Relaxed crystal structures

LiGeON (Pca21), relaxed in r2SCAN+rVV10:
{"group": "Pca2_1", "cell": {"a": 5.381, "b": 6.42, "c": 4.977}, "sites": [["Li", "4a", 0.0985, 0.11, 0], ["Ge", "4a", 0.0775, 0.6278, 0.0143], ["O", "4a", 0.0587, 0.1418, 0.6125], ["N", "4a", 0.0993, 0.6033, 0.6426]]}
